Relaxed point defects in HfTiO4 (C2)

Each is one defect in a periodic cell, named by the atoms that it adds and removes. Nearby atoms may have rearranged, and its site needn't be the most stable one. Unless it was free, the lattice is the bulk crystal's, which may come from another functional.

Ti in place of one O atom (Hf15O59Ti16, charge +4, atomic moments summing to 1.8 μB), loosely relaxed in r2SCAN:
90
Lattice="2.7582 8.2744 0.0033 8.2746 -2.7581 0.0098 2.6176 0 -15.055" pbc="T T T"
O 6.699 -1.325 -14.526
O 3.996 1.368 -14.537
O 9.463 1.414 -14.452
O 12.237 4.145 -14.518
O 6.691 4.192 -14.513
O 8.238 -0.119 -12.912
O 2.65 -0.046 -12.95
O 5.433 2.688 -12.927
O 10.96 2.662 -12.89
O 8.227 5.4 -12.936
Hf 6.802 -1.442 -12.443
Hf 4.054 1.292 -12.449
Hf 9.55 1.31 -12.394
Hf 6.778 4.102 -12.439
Hf 12.312 4.089 -12.441
O 5.424 -0.087 -11.852
O 10.89 5.404 -11.87
O 10.971 -0.034 -11.833
O 8.139 2.658 -11.799
O 5.455 5.521 -11.83
O 4.087 1.312 -10.272
O 6.845 -1.44 -10.248
O 6.739 4.122 -10.236
O 12.322 4.168 -10.226
O 9.561 1.233 -10.009
Ti 3.024 2.82 -9.965
Ti 10.674 5.244 -9.966
Ti 5.472 -0.09 -9.913
Ti 7.904 2.791 -9.927
Ti 5.438 5.675 -9.911
O 9.46 4 -9.563
O 6.775 1.303 -9.49
O 4.165 4.142 -9.458
O 6.834 6.862 -9.499
O 2.416 2.333 -8.203
Ti 9.578 1.215 -8.096
O 10.977 5.464 -8.066
O 5.442 -0.074 -7.886
O 8.206 2.636 -7.899
O 5.475 5.54 -7.852
Ti 6.652 1.287 -7.479
Ti 4.344 4.208 -7.467
Ti 9.495 4.174 -7.497
Ti 6.876 6.877 -7.461
Ti 9.537 -1.681 -7.291
O 10.828 2.418 -7.282
O 8.302 0.016 -7.22
O 5.432 2.704 -7.189
O 8.203 5.452 -7.186
O 2.671 -0.125 -7.106
O 6.781 1.285 -5.564
O 4.11 4.115 -5.579
O 9.642 4.066 -5.627
O 9.534 -1.494 -5.486
O 6.867 6.825 -5.525
Ti 8.278 5.505 -5.152
Ti 2.823 -0.049 -5.108
Ti 8.212 0.016 -5.116
Ti 5.515 2.76 -5.125
Ti 2.767 5.505 -5.145
O 9.558 1.281 -4.854
O 6.825 -1.464 -4.838
O 4.047 1.311 -4.818
O 6.846 4.031 -4.834
O 4.063 6.787 -4.844
O 2.659 5.441 -3.26
O 2.689 -0.092 -3.201
O 8.157 -0.043 -3.219
O 5.429 2.699 -3.221
O 8.204 5.438 -3.234
Hf 6.806 -1.448 -2.66
Hf 4.056 1.319 -2.653
Hf 9.563 1.309 -2.66
Hf 6.824 4.074 -2.661
Hf 4.052 6.824 -2.669
O 5.398 5.409 -2.15
O 5.396 -0.102 -2.137
O 2.632 2.656 -2.15
O 8.157 2.656 -2.132
O 10.917 5.42 -2.15
O 6.917 -1.337 -0.559
O 4.183 1.446 -0.557
O 9.644 1.393 -0.557
O 6.911 4.168 -0.555
O 4.137 6.913 -0.572
Hf 5.504 0.005 -0.013
Hf 8.25 2.748 -0.001
Hf 2.741 2.761 -0.021
Hf 5.5 5.516 -0.022
Hf 11.017 5.515 -0.024

Ti in place of one O atom (Hf15O59Ti16, charge +6), loosely relaxed in r2SCAN:
90
Lattice="2.7582 8.2744 0.0033 8.2746 -2.7581 0.0098 2.6176 0 -15.055" pbc="T T T"
O 6.707 -1.261 -14.516
O 4.018 1.389 -14.546
O 12.195 4.221 -14.504
O 6.673 4.266 -14.526
O 9.4 1.53 -14.425
O 2.716 -0.073 -12.951
O 5.483 2.686 -12.95
O 8.368 -0.178 -12.92
O 11.067 2.584 -12.89
O 8.288 5.393 -12.949
Hf 6.895 -1.469 -12.479
Hf 4.151 1.248 -12.505
Hf 6.797 4.13 -12.487
Hf 12.347 4.077 -12.457
Hf 9.582 1.33 -12.385
O 5.553 -0.099 -11.853
O 11.012 -0.088 -11.854
O 8.136 2.686 -11.82
O 10.883 5.315 -11.844
O 5.538 5.578 -11.843
O 4.204 1.213 -10.282
O 7.003 -1.44 -10.208
O 6.619 4.07 -10.203
O 4.065 6.868 -10.196
O 9.481 1.366 -10.069
Ti 3.008 2.481 -10.054
Ti 7.892 2.78 -9.972
Ti 10.719 5.155 -9.963
Ti 5.671 -0.154 -9.939
Ti 5.601 5.759 -9.947
O 6.778 1.314 -9.472
O 9.386 4.046 -9.55
O 6.936 6.886 -9.543
O 3.619 3.865 -9.037
O 10.069 -0.789 -8.733
Ti 9.687 1.169 -8.246
O 10.891 5.322 -7.965
O 5.479 5.597 -7.957
O 5.509 -0.113 -7.86
O 8.296 2.533 -7.931
Ti 6.67 1.294 -7.444
Ti 9.388 4.147 -7.443
Ti 4.4 4.274 -7.378
Ti 6.858 6.946 -7.435
Ti 9.392 -1.795 -7.3
O 2.68 -0.059 -7.155
O 8.4 0.088 -7.194
O 10.777 2.352 -7.184
O 5.491 2.742 -7.186
O 8.125 5.406 -7.196
O 6.792 1.284 -5.564
O 9.603 4.087 -5.609
O 6.855 6.861 -5.567
O 9.53 -1.48 -5.492
O 4.137 4.129 -5.528
Ti 2.799 0.025 -5.091
Ti 8.263 0.055 -5.093
Ti 5.547 2.777 -5.081
Ti 2.753 5.52 -5.115
Ti 8.283 5.545 -5.103
O 6.814 -1.46 -4.854
O 4.031 6.808 -4.868
O 4.042 1.326 -4.828
O 9.557 1.301 -4.81
O 6.848 4.037 -4.821
O 2.669 -0.063 -3.219
O 8.152 -0.025 -3.215
O 5.431 2.704 -3.207
O 2.64 5.47 -3.239
O 8.173 5.481 -3.224
Hf 4.034 6.849 -2.657
Hf 6.801 -1.413 -2.642
Hf 4.046 1.34 -2.631
Hf 9.548 1.338 -2.623
Hf 6.809 4.102 -2.631
O 5.361 -0.103 -2.125
O 2.608 2.667 -2.144
O 8.117 2.661 -2.11
O 5.361 5.418 -2.147
O 10.866 5.412 -2.141
O 6.975 -1.239 -0.567
O 4.203 1.502 -0.564
O 6.935 4.246 -0.555
O 4.154 6.981 -0.581
O 9.646 1.441 -0.54
Hf 8.25 -2.723 -0.03
Hf 5.525 0.059 -0.011
Hf 2.749 2.805 -0.034
Hf 8.24 2.789 0.004
Hf 5.506 5.573 -0.029

Ti in place of one O atom (Hf15O59Ti16, charge +3, atomic moments summing to 0.9 μB), loosely relaxed in r2SCAN:
90
Lattice="2.7582 8.2744 0.0033 8.2746 -2.7581 0.0098 2.6176 0 -15.055" pbc="T T T"
Hf 8.132 0.007 -15.045
O 6.733 -1.348 -14.499
O 3.98 1.396 -14.497
O 6.69 4.201 -14.495
O 12.24 4.153 -14.49
O 9.484 1.407 -14.427
O 2.683 -0.067 -12.918
O 8.229 -0.089 -12.887
O 5.469 2.664 -12.91
O 10.962 2.672 -12.883
O 8.246 5.394 -12.918
Hf 6.827 -1.457 -12.4
Hf 4.074 1.293 -12.404
Hf 9.574 1.312 -12.36
Hf 6.79 4.102 -12.405
Hf 12.324 4.077 -12.385
O 5.437 -0.096 -11.833
O 10.955 -0.051 -11.755
O 8.196 2.679 -11.753
O 5.436 5.472 -11.822
O 10.962 5.452 -11.797
O 6.871 -1.416 -10.219
O 4.116 1.262 -10.217
O 12.284 4.04 -10.205
O 6.763 4.136 -10.222
Ti 5.513 -0.136 -9.868
O 9.59 1.307 -9.884
Ti 2.851 2.52 -9.871
Ti 7.999 2.893 -9.879
Ti 10.946 5.46 -9.851
Ti 5.346 5.539 -9.844
O 6.797 1.344 -9.475
O 9.528 4.111 -9.481
O 6.837 6.821 -9.498
O 9.69 -1.53 -9.439
O 4.124 3.982 -9.427
Ti 9.609 1.306 -8.049
O 5.476 -0.109 -7.879
O 8.2 2.682 -7.865
O 10.919 5.463 -7.857
O 5.385 5.557 -7.868
Ti 9.574 -1.616 -7.494
Ti 6.66 1.301 -7.515
Ti 4.229 4.128 -7.494
Ti 9.495 4.237 -7.501
Ti 6.815 6.87 -7.534
O 8.383 0.056 -7.262
O 2.777 0.028 -7.182
O 10.831 2.535 -7.229
O 5.386 2.659 -7.167
O 8.156 5.473 -7.171
O 9.589 -1.42 -5.56
O 6.842 1.312 -5.591
O 4.089 4.111 -5.552
O 9.597 4.106 -5.586
O 6.824 6.859 -5.56
Ti 2.808 0.04 -5.173
Ti 2.779 5.557 -5.164
Ti 8.258 5.554 -5.165
Ti 8.284 0.001 -5.144
Ti 5.534 2.776 -5.148
O 4.056 6.847 -4.859
O 6.822 -1.429 -4.835
O 4.078 1.334 -4.812
O 9.568 1.319 -4.842
O 6.833 4.071 -4.825
O 2.69 5.473 -3.257
O 8.214 -0.053 -3.23
O 2.697 -0.046 -3.234
O 5.465 2.698 -3.219
O 8.2 5.478 -3.229
Hf 6.829 -1.427 -2.666
Hf 4.079 1.334 -2.658
Hf 9.592 1.337 -2.671
Hf 6.837 4.091 -2.665
Hf 4.081 6.858 -2.68
O 5.436 -0.066 -2.125
O 2.681 2.702 -2.14
O 8.198 2.694 -2.129
O 5.426 5.444 -2.142
O 10.938 5.44 -2.134
O 4.158 6.935 -0.565
O 6.918 -1.342 -0.547
O 4.165 1.422 -0.541
O 9.64 1.388 -0.55
O 6.893 4.15 -0.547
Hf 2.746 2.766 -0.006
Hf 8.261 2.757 0.011
Hf 5.507 5.523 -0.007
Hf 11.022 5.518 0.006

Ti in place of one O atom (Hf15O59Ti16, charge +5, atomic moments summing to 0.9 μB), loosely relaxed in r2SCAN:
90
Lattice="2.7582 8.2744 0.0033 8.2746 -2.7581 0.0098 2.6176 0 -15.055" pbc="T T T"
O 6.695 -1.319 -14.526
O 3.999 1.366 -14.53
O 12.238 4.145 -14.52
O 6.686 4.195 -14.512
O 9.453 1.424 -14.446
O 8.251 -0.129 -12.91
O 2.636 -0.033 -12.946
O 5.429 2.69 -12.923
O 10.962 2.657 -12.891
O 8.225 5.398 -12.936
Hf 6.801 -1.442 -12.46
Hf 4.054 1.289 -12.46
Hf 12.307 4.09 -12.452
Hf 9.548 1.315 -12.405
Hf 6.772 4.106 -12.447
O 10.872 5.391 -11.867
O 5.425 -0.085 -11.843
O 10.97 -0.023 -11.798
O 8.136 2.649 -11.775
O 5.451 5.527 -11.828
O 4.086 1.302 -10.252
O 6.863 -1.434 -10.241
O 6.716 4.131 -10.231
O 12.319 4.173 -10.221
Ti 3.063 2.769 -9.965
Ti 10.674 5.231 -9.972
Ti 5.509 -0.129 -9.913
O 9.568 1.25 -9.926
Ti 7.87 2.819 -9.923
Ti 5.429 5.689 -9.915
O 9.444 4.009 -9.555
O 6.765 1.309 -9.489
O 4.146 4.131 -9.457
O 6.836 6.858 -9.504
O 2.421 2.406 -8.171
Ti 9.544 1.247 -8.076
O 10.983 5.466 -8.061
O 5.448 -0.091 -7.889
O 8.194 2.642 -7.889
O 5.479 5.536 -7.856
Ti 6.644 1.284 -7.487
Ti 4.345 4.203 -7.467
Ti 9.515 4.163 -7.487
Ti 6.897 6.851 -7.462
Ti 9.557 -1.708 -7.297
O 10.835 2.441 -7.29
O 8.319 0.021 -7.243
O 5.427 2.697 -7.195
O 8.212 5.457 -7.187
O 2.694 -0.107 -7.133
O 6.797 1.286 -5.577
O 4.116 4.113 -5.584
O 9.631 4.062 -5.619
O 9.524 -1.515 -5.509
O 6.863 6.818 -5.536
Ti 2.841 -0.049 -5.107
Ti 8.217 0.026 -5.113
Ti 5.529 2.765 -5.122
Ti 2.786 5.509 -5.145
Ti 8.296 5.503 -5.141
O 9.564 1.265 -4.87
O 4.06 6.785 -4.858
O 6.824 -1.471 -4.843
O 4.047 1.303 -4.828
O 6.845 4.024 -4.838
O 2.659 5.438 -3.268
O 2.688 -0.096 -3.214
O 8.151 -0.04 -3.229
O 5.427 2.694 -3.229
O 8.196 5.439 -3.235
Hf 6.802 -1.447 -2.655
Hf 9.562 1.31 -2.658
Hf 6.818 4.073 -2.655
Hf 4.049 6.825 -2.665
Hf 4.053 1.319 -2.649
O 2.621 2.648 -2.152
O 5.386 5.402 -2.152
O 10.909 5.417 -2.152
O 5.387 -0.106 -2.137
O 8.151 2.652 -2.135
O 6.923 -1.326 -0.563
O 9.642 1.394 -0.563
O 4.184 1.452 -0.561
O 6.913 4.174 -0.558
O 4.139 6.921 -0.577
Hf 5.503 0.008 -0.017
Hf 2.738 2.762 -0.025
Hf 8.248 2.75 -0.006
Hf 5.496 5.518 -0.027
Hf 11.014 5.518 -0.027
